Relaxed structures: BaY on amorphous ZrO2

The learned potential PET-MAD made the oxide and the electrode by melting and quenching. DFT then relaxed the atoms toward forces of 0.1 eV/Å.

A periodic stack of oxide and electrode (Ba13O84Y12Zr42), relaxed in r2SCAN:
151
Lattice="10.5 0 0 0 10.5 0 0 0 25.9596" pbc="T T T"
Zr 3.616 8.026 0.082
O 4.326 9.89 0.234
O 0.342 0.214 0.272
O 8.415 4.027 0.324
O 3.339 3.136 0.37
Zr 7.381 2.16 0.504
Zr 1.604 1.85 0.578
Zr 2.084 5.116 0.576
Zr 6.362 5.716 0.581
O 4.289 6.13 0.758
O 6.655 7.858 0.763
O 7.966 0.232 0.98
O 5.473 1.412 1.023
O 1.805 7.137 0.984
O 6.103 3.845 1.377
O 9.187 8.641 1.69
O 8.135 6.067 1.777
O 3.061 1.162 2.034
Zr 9.668 0.315 2.204
O 0.397 5.313 2.162
O 3.829 8.363 2.214
O 0.675 1.79 2.341
O 8.598 2.275 2.31
Zr 4.505 2.996 2.256
Zr 9.049 4.382 2.313
Zr 4.651 10.287 2.36
O 2.956 4.692 2.47
Zr 0.337 7.608 2.514
Zr 7.534 7.733 2.926
O 5.947 6.341 2.959
Zr 3.931 6.548 3.059
O 6.249 9.373 3.283
O 0.615 9.542 3.331
O 5.259 1.518 3.539
O 1.809 6.784 3.805
Zr 1.877 0.904 3.866
O 7.71 4.147 3.896
O 9.361 7.245 3.905
O 8.499 0.125 4.026
O 4.949 4.073 3.982
Zr 1.449 4.49 3.984
O 10.17 3.684 4.109
O 3.497 10.155 4.266
Zr 8.674 2.244 4.504
O 2.502 2.765 4.503
Zr 6.437 5.327 4.901
O 7.029 7.418 5.03
O 4.093 6.588 5.076
Zr 6.619 10.231 5.149
Zr 4.985 2.514 5.428
Zr 10.146 10.202 5.451
O 6.938 1.794 5.678
Zr 2.096 7.064 5.83
O 1.567 0.307 5.914
O 1.524 5.122 5.89
O 0.281 8.1 6.135
O 9.618 1.608 6.203
Zr 8.77 7.282 6.194
O 8.162 5.427 6.253
O 8.318 9.475 6.357
Zr 3.761 10.259 6.386
O 5.714 4.211 6.473
O 5.649 9.521 6.906
O 3.86 1.763 6.969
O 3.029 8.364 7.025
Ba 1.298 2.714 7.101
Ba 7.885 3.453 7.793
Ba 5.028 6.848 7.827
Y 7.381 9.645 8.352
Ba 1.14 8.999 8.774
Ba 4.232 2.399 9.642
Y 8.225 7.055 10.424
Y 9.541 10.284 11.563
Y 7.723 3.068 11.686
Y 6.222 10.141 11.776
Y 2.968 9.92 12.278
Ba 1.02 6.522 12.461
Ba 5.103 6.204 12.647
Ba 1.079 2.421 12.963
Y 4.845 2.207 13.819
Y 8.146 8.374 13.994
Y 7.962 1.045 14.488
Ba 8.643 4.979 14.813
Y 0.666 9.735 14.908
Y 4.774 9.33 15.077
Ba 2.014 6.859 17.358
Y 7.351 9.007 17.562
Ba 3.527 1.217 17.921
Ba 6.164 4.807 18.02
Ba 9.648 1.88 18.076
O 6.702 7.488 18.991
O 1.641 4.918 19.083
O 4.322 3.4 19.17
O 8.064 10.374 19.162
O 4.106 6.333 19.27
O 7.361 2.796 19.367
O 8.657 5.39 19.48
O 0.628 7.517 19.668
Zr 4.661 8.18 19.774
O 0.392 0.349 20.033
Zr 6.588 1.068 20.137
Zr 3.306 4.663 20.195
Zr 0.169 5.645 20.289
O 4.625 0.371 20.352
O 10.281 3.448 20.458
Zr 1.458 9.109 20.629
Zr 7.507 6.742 20.711
Zr 8.275 3.753 20.964
Zr 9.087 10.066 20.964
O 2.465 2.809 21.346
O 6.601 5.002 21.331
O 8.673 1.688 21.351
O 3.276 8.178 21.39
O 5.895 7.88 21.454
O 8.725 8.133 21.477
Zr 0.472 1.828 21.598
O 1.674 5.537 21.81
O 5.992 2.227 21.87
O 9.215 5.678 21.886
O 7.091 10.301 21.893
Zr 3.823 1.235 21.968
O 2.011 0.274 22.134
O 4.069 4.984 22.239
O 0.814 8.095 22.609
O 9.977 0.284 22.856
Zr 2.674 7.219 23.037
O 8.001 3.543 23.079
Zr 5.765 4.047 23.106
Zr 2.37 4.044 23.188
Zr 5.99 8.867 23.23
Zr 7.649 1.356 23.292
O 0.543 3.109 23.278
Zr 9.494 7.273 23.33
O 4.651 0.087 23.419
O 3.949 2.76 23.558
O 7.56 7.759 23.989
O 4.509 7.727 24.108
Zr 0.857 10.018 24.285
O 2.47 5.591 24.523
O 7.027 10.239 24.517
O 6.215 2.319 24.613
Zr 9.527 3.857 24.558
O 6.177 5.187 24.642
O 9.898 5.797 24.568
O 2.205 8.548 24.642
O 2.367 0.946 24.845
O 9.827 8.726 24.806
O 8.806 1.874 24.934
Zr 4.431 1.253 25.155
Zr 8.056 9.008 25.797
O 0.743 3.629 25.927

A periodic stack of oxide and electrode (Ba13O84Y12Zr42), relaxed in r2SCAN:
151
Lattice="10.5 0 0 0 10.5 0 0 0 25.5166" pbc="T T T"
O 4.73 2.017 0.007
Zr 3.912 7.024 0.327
Zr 7.216 5.267 0.361
O 5.096 8.757 0.449
O 2.801 10.436 0.419
Zr 9.062 8.674 0.494
Zr 10.145 3.688 0.687
O 8.669 1.88 0.865
O 1.412 2.317 0.966
O 1.145 4.902 1.007
O 2.234 7.845 1.062
Zr 6.523 1.826 1.213
O 7.577 7.393 1.211
O 5.453 5.937 1.263
O 0.215 10.102 1.255
O 10.108 7.464 1.676
O 6.525 3.79 1.8
O 3.58 3.465 1.935
O 8.74 4.962 1.898
O 8.121 9.782 1.96
O 5.391 0.48 2.13
Zr 1.34 6.356 2.338
Zr 6.148 9.021 2.289
Zr 2.204 9.649 2.336
Zr 9.546 0.811 2.627
O 3.476 6.398 2.622
O 10.044 2.857 2.786
Zr 4.807 4.734 2.848
Zr 8.581 6.837 3.048
O 7.615 1.644 3.213
Zr 1.984 2.562 3.15
O 4.098 9.011 3.237
O 1.048 0.637 3.367
Zr 8.048 3.661 3.459
O 6.514 7.516 3.621
O 1.954 4.615 3.73
O 10.431 6.155 3.813
O 1.62 8.148 3.8
O 6.011 3.627 4.167
Zr 4.375 0.471 4.252
O 6.379 10.039 4.336
O 3.661 2.417 4.4
O 7.992 5.428 4.483
Zr 3.641 7.307 4.543
O 9.422 0.41 4.695
O 8.881 8.087 4.686
O 4.442 5.439 4.832
O 1.072 2.601 5.245
Zr 7.594 1.048 5.317
O 8.323 3.043 5.446
Zr 0.24 7.472 5.375
O 2.814 10.347 5.403
Zr 0.87 0.515 5.538
Zr 6.922 8.276 5.56
Zr 1.497 4.551 5.652
Zr 4.854 3.531 5.866
O 2.165 6.716 5.882
O 4.896 8.038 6.007
O 5.599 1.525 6.055
O 10.269 5.535 6.381
Zr 8.193 4.913 6.465
O 0.397 9.213 6.452
O 7.47 6.795 6.846
O 7.383 9.927 6.755
O 3.048 4.03 6.853
O 6.313 4.279 7.113
Ba 2.716 8.866 7.66
Y 5.847 0.444 8.007
Ba 5.322 6.365 8.295
Ba 9.366 9.818 8.668
Ba 1.924 2.796 8.931
Ba 7.043 3.127 10.35
Y 3.768 10.313 10.835
Ba 1.333 6.702 11.147
Y 8.202 6.716 11.56
Y 6.879 9.968 11.66
Y 4.849 7.316 12.613
Y 9.959 3.732 12.746
Ba 3.87 3.468 12.975
Ba 0.293 10.315 12.967
Y 4.36 10.378 14.069
Y 7.5 1.67 14.2
Y 7.301 5.245 14.49
Y 7.317 8.678 14.864
Ba 0.521 6.733 15.149
Ba 0.529 2.617 16.593
Ba 4.01 5.692 16.873
Y 9.721 9.757 17.495
Y 8.17 6.614 17.738
Ba 3.178 9.803 17.756
Ba 6.228 2.013 18.01
O 0.865 0.551 18.198
O 1.373 3.817 18.758
O 3.013 7.264 18.792
O 4.616 4.179 18.966
O 8.228 4.902 19.04
O 9.235 2.458 19.321
O 5.144 9.207 19.335
O 4.123 1.412 19.533
O 6.667 7.058 19.463
O 9.069 10.242 19.537
Zr 2.988 3.07 19.735
Zr 10.061 4.321 19.695
Zr 6.306 5.034 19.812
Zr 1.185 7.276 19.76
Zr 7.376 9.022 19.921
Zr 0.618 0.09 20.174
Zr 4.518 7.432 20.296
O 6.709 0.495 20.389
O 2.655 9.876 20.614
O 1.586 1.819 20.81
O 6.814 3.378 20.842
Zr 8.293 1.683 20.878
O 0.165 5.9 20.89
Zr 4.673 10.379 20.957
O 0.614 8.714 21.204
O 2.763 6.889 21.403
O 2.739 3.976 21.467
O 8.453 8.257 21.499
O 5.322 5.829 21.609
O 5.936 8.578 21.663
O 9.924 3.557 21.76
O 9.696 0.619 21.97
O 8.016 5.537 22.262
Zr 2.531 8.707 22.442
Zr 1.192 2.819 22.513
O 7.342 1.994 22.735
Zr 7.001 7.255 22.747
Zr 9.812 9.048 22.816
Zr 6.527 3.977 22.909
Zr 3.415 5.41 22.91
Zr 10.048 5.569 22.96
O 4.125 10.194 23.03
O 4.622 3.777 23.267
O 1.392 4.68 23.412
O 0.282 7.364 23.418
O 1.267 9.956 23.469
O 3.571 7.42 23.805
O 2.348 1.97 24.012
O 8.256 8.104 24.109
O 6.304 5.9 24.178
Zr 8.379 1.488 24.307
O 10.297 2.37 24.366
O 9.498 10.263 24.59
O 7.198 3.372 24.829
O 9.261 5.047 24.847
Zr 4.603 0.036 24.958
O 3.444 5.183 25.035
O 6.713 0.468 25.119
Zr 1.013 0.637 25.074
Zr 3.133 3.238 25.461
